Relaxed structures: Ibam Na3AgO2(110) on C2/m Ga2O3(100)

1 cell of Na3AgO2(110) on 2 of Ga2O3(100), with [001] along [010]; the film is strained by +4.2% and −3.6% in the plane and +0.2% along its normal. The learned potential PET-MAD placed the film on the substrate, for up to three pairs of terminations. DFT then relaxed up to 6 Å on each side of the interface, with the rest of the substrate held and the rest of the film rigid, and the same atoms of each slab alone.

The interface (10 Ag, 32 Ga, 30 Na and 68 O atoms), relaxed in r2SCAN+rVV10:
140
Lattice="-6.0793 0 0 -3.0397 -5.807 0 0 0 60.48" pbc="T T F"
O -7.601 -4.588 6.553
O -4.562 -4.588 6.553
O -4.56 -1.285 6.572
O -1.52 -1.285 6.572
Ga -6.081 -0.03 6.83
Ga -3.042 -0.03 6.83
Ga -7.6 -2.941 7.431
Ga -4.56 -2.941 7.431
O -6.08 -2.953 8.493
O -3.04 -2.953 8.493
O -6.079 -0.007 8.721
O -3.04 -0.007 8.721
Ga -4.559 -0.038 9.736
Ga -1.52 -0.038 9.736
Ga -6.081 -2.849 10.442
Ga -3.042 -2.849 10.442
O -7.6 -4.234 10.646
O -4.561 -4.234 10.646
O -4.561 -1.654 10.577
O -1.522 -1.654 10.577
O -6.079 -3.058 12.465
O -3.04 -3.058 12.465
O -6.079 -5.666 12.553
O -3.04 -5.666 12.553
Ga -7.599 -4.454 12.633
Ga -4.559 -4.454 12.633
Ga -6.079 -1.466 13.441
Ga -3.04 -1.466 13.441
O -4.559 -1.508 14.48
O -1.52 -1.508 14.48
O -7.599 -4.322 14.563
O -4.559 -4.322 14.563
Ga -6.079 -4.365 15.602
Ga -3.04 -4.365 15.602
Ga -4.559 -1.377 16.41
Ga -1.52 -1.377 16.41
O -6.079 -0.164 16.49
O -3.04 -0.164 16.49
O -6.079 -2.772 16.578
O -3.04 -2.772 16.578
O -4.559 -1.601 18.406
O -1.52 -1.601 18.406
O -7.599 -4.208 18.495
O -4.559 -4.208 18.495
Ga -6.079 -2.996 18.574
Ga -3.04 -2.996 18.574
Ga -4.559 -0.008 19.382
Ga -1.52 -0.008 19.382
O -6.079 -0.051 20.421
O -3.04 -0.051 20.421
O -6.079 -2.864 20.505
O -3.04 -2.864 20.505
Ga -7.599 -2.907 21.544
Ga -4.559 -2.907 21.544
Ga -6.079 -5.726 22.351
Ga -3.04 -5.726 22.351
O -7.599 -4.514 22.431
O -4.559 -4.514 22.431
O -4.559 -1.315 22.519
O -1.52 -1.315 22.519
O -6.092 -0.142 24.342
O -3.026 -0.135 24.34
O -3.053 -2.743 24.423
O -6.066 -2.741 24.46
Ga -4.555 -1.522 24.511
Ga -1.524 -1.548 24.505
Ga -6.024 -4.357 25.332
Ga -3.091 -4.348 25.299
O -7.609 -4.417 26.249
O -4.543 -4.397 26.43
O -4.541 -1.4 26.445
O -1.546 -1.378 26.432
Ga -6.089 -1.387 27.416
Ga -3.038 -1.432 27.51
Ga -7.605 -4.357 28.099
O -6.146 -3.049 28.261
O -2.962 -3.068 28.39
O -6.157 -5.654 28.504
Ga -4.55 -4.288 28.517
O -9.051 -5.696 28.557
Na -6.047 -2.334 30.28
O -4.703 -4.154 30.396
Na -2.91 -0.172 30.852
Na -3.039 -5.504 31.016
O -1.303 -1.458 31.796
Ag -7.502 -3.444 32.31
Ag -4.437 -3.434 32.345
O -7.487 -5.419 32.815
Na -2.868 -1.164 33.443
Na -5.93 -1.182 33.487
O -4.395 -2.787 34.32
Na -5.938 -4.568 34.711
Na -2.895 -4.569 34.725
O -1.374 -0.524 35.17
Na -5.919 -2.137 35.99
Na -2.895 -2.137 35.993
O -7.447 -3.788 36.465
Ag -7.447 -5.723 37.151
Ag -4.407 -5.723 37.152
O -4.407 -1.85 37.839
Na -5.935 -3.501 38.311
Na -2.88 -3.502 38.314
O -4.407 -5.106 39.143
Na -5.925 -1.081 39.57
Na -2.889 -1.08 39.569
O -7.447 -2.862 39.995
Na -5.919 -4.466 40.825
Na -2.895 -4.467 40.828
O -4.407 -0.311 41.3
Ag -4.407 -2.245 41.986
Ag -1.368 -2.246 41.987
O -4.407 -4.18 42.674
Na -5.92 -0.025 43.149
Na -2.895 -0.024 43.145
O -1.367 -1.629 43.978
Na -5.925 -3.41 44.405
Na -2.889 -3.41 44.404
O -7.447 -5.192 44.83
Na -5.935 -0.99 45.663
Na -2.879 -0.989 45.66
O -4.407 -2.64 46.134
Ag -7.447 -4.575 46.821
Ag -4.407 -4.575 46.821
O -1.368 -0.703 47.509
Na -5.92 -2.355 47.984
Na -2.895 -2.353 47.98
O -7.443 -3.961 48.806
Na -8.953 -5.737 49.242
Na -5.922 -5.733 49.239
O -4.42 -1.728 49.611
Na -5.958 -3.292 50.495
Na -2.89 -3.308 50.489
O -4.38 -4.892 51.094
Ag -4.316 -1.103 51.593
Ag -1.337 -1.056 51.666
O -7.569 -3.008 52.305
Na -2.694 -4.844 52.846
Na -5.937 -4.442 52.905
O -4.106 -0.405 53.497
Na -2.629 -1.901 53.975

The strained slab of Ibam Na3AgO2(110) alone (10 Ag, 30 Na and 20 O atoms), relaxed in r2SCAN+rVV10:
60
Lattice="-6.0793 0 0 -3.0397 -5.807 0 0 0 38.4" pbc="T T F"
Na -6.211 -2.553 7.216
O -4.71 -4.038 7.661
Na -5.927 -5.79 8.296
Na -3.105 -5.412 8.362
O -1.277 -1.447 8.854
Ag -7.5 -3.398 9.507
Ag -4.51 -3.343 9.578
O -7.493 -5.366 10.081
Na -5.951 -1.154 10.682
Na -2.877 -1.17 10.68
O -4.413 -2.727 11.564
Na -5.952 -4.531 11.937
Na -2.918 -4.528 11.937
O -1.39 -0.494 12.371
Na -5.937 -2.099 13.205
Na -2.913 -2.1 13.208
O -7.465 -3.75 13.68
Ag -7.465 -5.685 14.366
Ag -4.425 -5.685 14.367
O -4.426 -1.812 15.054
Na -5.953 -3.463 15.526
Na -2.898 -3.465 15.529
O -4.425 -5.068 16.358
Na -5.943 -1.043 16.785
Na -2.907 -1.043 16.784
O -7.465 -2.825 17.21
Na -5.937 -4.429 18.04
Na -2.913 -4.429 18.043
O -4.425 -0.273 18.515
Ag -4.425 -2.208 19.201
Ag -1.386 -2.208 19.201
O -4.426 -4.142 19.889
Na -8.978 -5.794 20.364
Na -5.953 -5.793 20.36
O -1.385 -1.591 21.193
Na -5.943 -3.373 21.619
Na -2.907 -3.372 21.619
O -7.465 -5.154 22.045
Na -5.953 -0.952 22.878
Na -2.897 -0.951 22.875
O -4.425 -2.602 23.349
Ag -7.465 -4.538 24.036
Ag -4.425 -4.537 24.036
O -1.386 -0.665 24.724
Na -5.938 -2.317 25.198
Na -2.913 -2.316 25.195
O -7.461 -3.923 26.021
Na -8.97 -5.699 26.457
Na -5.94 -5.695 26.454
O -4.438 -1.69 26.826
Na -5.976 -3.254 27.71
Na -2.908 -3.27 27.704
O -4.398 -4.854 28.309
Ag -4.334 -1.065 28.808
Ag -1.355 -1.018 28.881
O -7.587 -2.97 29.52
Na -2.712 -4.806 30.061
Na -5.955 -4.404 30.12
O -4.124 -0.367 30.712
Na -2.647 -1.864 31.19
